Relaxed crystal structures

VI2 (R-3m), relaxed in r2SCAN+rVV10:
{"group": "R-3m", "cell": {"a": 4.037, "c": 20.405}, "sites": [["V", "3a", 0, 0, 0], ["I", "6c", 0, 0, 0.2536]]}

VBr2 (R-3m), relaxed in r2SCAN+rVV10:
{"group": "R-3m", "cell": {"a": 3.737, "c": 18.766}, "sites": [["V", "3a", 0, 0, 0], ["Br", "6c", 0, 0, 0.2532]]}

PdBr2 (R-3m), relaxed in r2SCAN+rVV10:
{"group": "R-3m", "cell": {"a": 3.818, "c": 17.909}, "sites": [["Pd", "3a", 0, 0, 0], ["Br", "6c", 0, 0, 0.251]]}

PdBr2 (R-3m), relaxed in r2SCAN:
{"group": "R-3m", "cell": {"a": 3.849, "c": 18.644}, "sites": [["Pd", "3a", 0, 0, 0], ["Br", "6c", 0, 0, 0.2545]]}

MnS2 (R-3m), relaxed in r2SCAN+rVV10:
{"group": "R-3m", "cell": {"a": 3.353, "c": 17.223}, "sites": [["Mn", "3a", 0, 0, 0], ["S", "6c", 0, 0, 0.2573]]}

CoI2 (R-3m), relaxed in r2SCAN+rVV10:
{"group": "R-3m", "cell": {"a": 4.01, "c": 19.796}, "sites": [["Co", "3a", 0, 0, 0], ["I", "6c", 0, 0, 0.2555]]}

MnTe2 (R-3m), relaxed in r2SCAN+rVV10:
{"group": "R-3m", "cell": {"a": 3.887, "c": 19.887}, "sites": [["Mn", "3a", 0, 0, 0], ["Te", "6c", 0, 0, 0.4096]]}

PtBr2 (R-3m), relaxed in r2SCAN+rVV10:
{"group": "R-3m", "cell": {"a": 3.865, "c": 17.57}, "sites": [["Pt", "3a", 0, 0, 0], ["Br", "6c", 0, 0, 0.2515]]}
